Relaxed structures: P42/mnm TiO2(110) on I41/amd ScVO4(101)

3 cells of TiO2(110) on 2 of ScVO4(101), with [1-10] along [010]; the film is strained by +4.4% and +2.9% in the plane and −0.9% along its normal. The learned potential PET-MAD placed the film on the substrate, for up to three pairs of terminations. DFT then relaxed up to 6 Å on each side of the interface, with the rest of the substrate held and the rest of the film rigid, and the same atoms of each slab alone.

The interface (136 O, 16 Sc, 36 Ti and 16 V atoms), relaxed in r2SCAN+rVV10:
204
Lattice="-4.0377 5.4402 0 -7.3299 -5.4402 0 0 0 50.4" pbc="T T F"
O -7.446 -3.023 6.88
O -9.096 -0.81 6.883
O -3.412 -0.81 6.883
O -5.799 2.417 6.88
Sc -6.025 -4.469 7.125
Sc -4.379 0.971 7.125
O -6.094 -0.301 7.395
O -0.411 -0.301 7.395
V -8.761 -2.283 7.649
V -3.078 -2.283 7.649
O -8.496 2.129 7.579
O -2.812 2.129 7.579
V -5.992 -0.227 9.041
V -0.309 -0.227 9.041
O -6.231 -4.625 9.132
O -4.585 0.815 9.132
O -8.622 -2.18 9.38
O -2.938 -2.18 9.38
O -5.814 -1.741 9.793
O -7.388 0.384 9.794
O -1.704 0.384 9.794
O -4.168 3.7 9.793
Sc -4.721 -3.502 10.105
Sc -3.075 1.938 10.105
Sc -7.65 -1.459 11.208
Sc -1.967 -1.459 11.208
O -6.631 -3.28 11.578
O -9.098 0.042 11.579
O -3.414 0.042 11.579
O -4.985 2.161 11.578
O -3.779 -2.805 11.808
O -2.133 2.635 11.808
O -6.151 -0.347 12.296
O -0.468 -0.347 12.296
V -6.429 -4.772 12.361
V -4.783 0.668 12.361
V -9.271 -2.663 13.497
V -3.587 -2.663 13.497
O -7.903 -1.647 13.562
O -2.219 -1.647 13.562
O -6.237 -4.629 14.05
O -4.591 0.811 14.05
O -4.955 -2.048 14.308
O -7.433 1.29 14.308
O -1.75 1.29 14.308
O -3.309 3.392 14.308
Sc -6.429 -0.553 14.632
Sc -0.746 -0.553 14.632
Sc -5.234 -3.884 15.767
Sc -3.587 1.556 15.767
O -6.707 -2.389 16.091
O -8.267 -0.288 16.091
O -2.583 -0.288 16.091
O -5.061 3.051 16.091
O -7.071 -5.248 16.349
O -5.425 0.192 16.349
O -3.76 -2.79 16.836
O -2.114 2.65 16.836
V -8.075 -1.775 16.902
V -2.392 -1.775 16.902
V -6.88 -5.106 18.037
V -5.234 0.334 18.037
O -5.511 -4.091 18.103
O -3.865 1.35 18.103
O -7.895 -1.661 18.59
O -6.282 3.767 18.616
O -5.011 -1.161 18.81
O -6.633 0.936 18.806
O -3.401 4.272 18.789
O -0.932 0.916 18.85
Sc -8.06 2.438 19.235
Sc -2.37 2.458 19.178
Sc -5.206 4.508 20.216
Sc -6.97 -0.894 20.308
O -4.137 2.703 20.54
O -5.884 -2.695 20.611
O -8.332 0.698 20.645
O -2.618 0.518 20.733
O -8.821 -2.093 20.894
O -6.771 3.015 21.134
O -5.443 0.224 21.211
O -11.091 0.134 21.321
V -5.722 -4.195 21.418
V -4.04 1.215 21.372
V -8.624 -2.068 22.611
O -7.192 -1.072 22.615
V -6.821 3.22 22.835
O -8.401 -3.662 23.048
O -4.153 1.424 23.026
O -5.599 -4.074 23.076
O -4.186 -1.428 23.091
O -5.526 4.234 23.201
Sc -5.669 0.019 23.341
Sc -7.301 -5.309 23.49
O -9.907 -1.37 23.479
O -6.773 1.801 24.091
O -7.475 -2.443 25.193
O -5.145 -0.57 25.236
O -2.56 1.091 25.198
O -7.264 -5.317 25.707
Ti -6.935 1.877 25.995
O -4.984 -3.323 26.119
O -2.531 -1.501 26.116
Ti -8.811 -3.243 26.227
O -7.57 0.103 26.207
Ti -3.624 0.097 26.246
O -5.025 1.964 26.247
Ti -6.155 -1.818 26.274
O -9.916 -1.786 26.399
Ti -9.45 0.221 26.438
Ti -4.631 3.792 26.448
O -7.414 -2.621 27.61
O -4.975 -0.782 27.634
O -2.521 1.035 27.608
O -9.585 0.293 28.213
O -7.09 2.078 28.226
O -4.665 3.957 28.221
Ti -5.144 -0.559 29.439
O -5.461 -2.669 29.549
O -9.477 -2.372 29.478
Ti -7.589 -2.375 29.483
O -3.024 -0.854 29.549
O -7.049 -0.571 29.474
O -4.578 1.267 29.477
Ti -2.704 1.255 29.483
Ti -8.375 1.369 29.484
Ti -6.047 3.101 29.485
O -7.919 -4.467 29.589
Ti -10.888 -0.469 29.663
O -9.508 0.227 30.732
O -7.065 2.04 30.732
O -4.621 3.853 30.732
O -7.49 -2.493 31.462
O -5.047 -0.68 31.462
O -2.603 1.134 31.462
O -7.47 -5.066 32.704
Ti -8.712 -3.401 32.705
O -5.027 -3.253 32.704
O -9.952 -1.733 32.705
Ti -6.268 -1.587 32.705
O -2.583 -1.439 32.704
O -7.509 0.08 32.705
Ti -9.508 0.226 32.706
Ti -3.825 0.226 32.705
O -5.065 1.894 32.705
Ti -7.065 2.04 32.706
Ti -4.622 3.853 32.706
O -7.489 -2.494 33.946
O -5.046 -0.68 33.946
O -2.603 1.133 33.946
O -9.509 0.227 34.676
O -7.066 2.04 34.676
O -4.622 3.854 34.676
O -7.933 -4.453 35.919
O -5.49 -2.64 35.919
Ti -7.489 -2.494 35.92
O -9.489 -2.346 35.918
O -3.047 -0.826 35.919
Ti -10.73 -0.681 35.919
Ti -5.046 -0.68 35.92
O -7.046 -0.533 35.918
Ti -8.287 1.133 35.919
Ti -2.603 1.133 35.92
O -4.602 1.281 35.918
Ti -5.844 2.946 35.919
O -9.508 0.227 37.16
O -7.065 2.04 37.16
O -4.621 3.853 37.16
O -7.49 -2.493 37.89
O -5.047 -0.68 37.89
O -2.603 1.134 37.89
Ti -8.563 -3.607 39.029
Ti -6.119 -1.794 39.029
Ti -3.676 0.019 39.029
O -7.5 -5.029 39.1
O -5.056 -3.215 39.1
O -9.956 -1.72 39.144
O -2.613 -1.402 39.1
O -7.513 0.093 39.144
O -5.069 1.907 39.144
Ti -9.403 0.082 39.215
Ti -6.96 1.895 39.215
Ti -4.516 3.708 39.215
O -7.475 -2.513 40.37
O -5.032 -0.7 40.37
O -2.589 1.113 40.37
O -9.531 0.269 41.046
O -7.088 2.082 41.046
O -4.645 3.896 41.046
Ti -7.544 -2.46 42.166
Ti -5.101 -0.646 42.166
Ti -2.658 1.167 42.166
O -9.423 -2.414 42.44
O -6.98 -0.601 42.44
O -4.537 1.213 42.44
O -7.93 -4.398 42.479
O -5.487 -2.585 42.479
O -3.043 -0.771 42.479
Ti -10.794 -0.538 42.505
Ti -8.351 1.275 42.505
Ti -5.907 3.088 42.505
O -9.498 0.249 43.524
O -7.054 2.062 43.524
O -4.611 3.876 43.524

The strained slab of P42/mnm TiO2(110) alone (72 O and 36 Ti atoms), relaxed in r2SCAN+rVV10:
108
Lattice="-4.0377 5.4402 0 -7.3299 -5.4402 0 0 0 32" pbc="T T F"
O -7.466 -2.522 6.793
O -5.046 -0.677 6.795
O -2.577 1.102 6.794
O -7.426 -5.124 7.843
Ti -8.572 -3.58 7.82
O -4.953 -3.336 7.84
Ti -6.317 -1.53 7.811
O -2.532 -1.537 7.841
Ti -3.853 0.282 7.81
O -9.996 -1.669 7.862
O -7.535 0.074 7.873
O -5.044 1.921 7.874
Ti -9.447 0.153 8.145
Ti -7.136 2.136 8.132
Ti -4.561 3.763 8.145
O -7.467 -2.531 9.265
O -5.029 -0.701 9.268
O -2.57 1.1 9.266
O -9.511 0.231 9.942
O -7.089 2.074 9.942
O -4.622 3.857 9.942
Ti -7.587 -2.36 11.104
Ti -5.146 -0.543 11.099
Ti -2.7 1.267 11.103
O -7.897 -4.494 11.213
O -5.46 -2.678 11.216
O -9.474 -2.37 11.181
O -3.013 -0.862 11.216
O -7.035 -0.554 11.176
O -4.588 1.262 11.176
Ti -10.873 -0.486 11.283
Ti -8.432 1.334 11.274
Ti -5.993 3.144 11.275
O -9.505 0.223 12.422
O -7.061 2.037 12.422
O -4.618 3.85 12.422
O -7.487 -2.496 13.152
O -5.043 -0.683 13.152
O -2.6 1.13 13.152
O -7.466 -5.069 14.394
Ti -8.708 -3.404 14.395
O -5.023 -3.256 14.394
O -9.949 -1.736 14.395
Ti -6.265 -1.591 14.395
O -2.58 -1.443 14.394
O -7.505 0.077 14.395
Ti -9.505 0.223 14.396
Ti -3.821 0.223 14.395
O -5.062 1.891 14.395
Ti -7.061 2.037 14.396
Ti -4.618 3.85 14.396
O -7.486 -2.497 15.636
O -5.042 -0.683 15.636
O -2.599 1.13 15.636
O -9.505 0.224 16.366
O -7.062 2.037 16.366
O -4.619 3.851 16.366
O -7.93 -4.456 17.608
O -5.486 -2.643 17.608
Ti -7.486 -2.497 17.609
O -9.485 -2.349 17.608
O -3.043 -0.829 17.608
Ti -10.727 -0.684 17.609
Ti -5.043 -0.683 17.609
O -7.042 -0.536 17.608
Ti -8.284 1.13 17.609
Ti -2.599 1.13 17.609
O -4.599 1.278 17.608
Ti -5.84 2.943 17.609
O -9.505 0.223 18.85
O -7.061 2.037 18.85
O -4.618 3.85 18.85
O -7.487 -2.496 19.58
O -5.043 -0.683 19.58
O -2.6 1.13 19.58
Ti -8.559 -3.61 20.719
Ti -6.116 -1.797 20.719
Ti -3.672 0.016 20.719
O -7.496 -5.032 20.79
O -5.053 -3.218 20.79
O -9.953 -1.723 20.833
O -2.61 -1.405 20.79
O -7.509 0.09 20.833
O -5.066 1.904 20.833
Ti -9.4 0.078 20.905
Ti -6.956 1.892 20.905
Ti -4.513 3.705 20.905
O -7.472 -2.517 22.06
O -5.029 -0.703 22.06
O -2.585 1.11 22.06
O -9.528 0.266 22.735
O -7.085 2.079 22.735
O -4.641 3.893 22.735
Ti -7.541 -2.463 23.855
Ti -5.098 -0.65 23.855
Ti -2.654 1.164 23.855
O -9.42 -2.417 24.129
O -6.976 -0.604 24.129
O -4.533 1.21 24.129
O -7.926 -4.401 24.169
O -5.483 -2.588 24.169
O -3.04 -0.775 24.169
Ti -10.791 -0.541 24.195
Ti -8.347 1.272 24.195
Ti -5.904 3.085 24.195
O -9.494 0.246 25.213
O -7.051 2.059 25.213
O -4.607 3.873 25.213
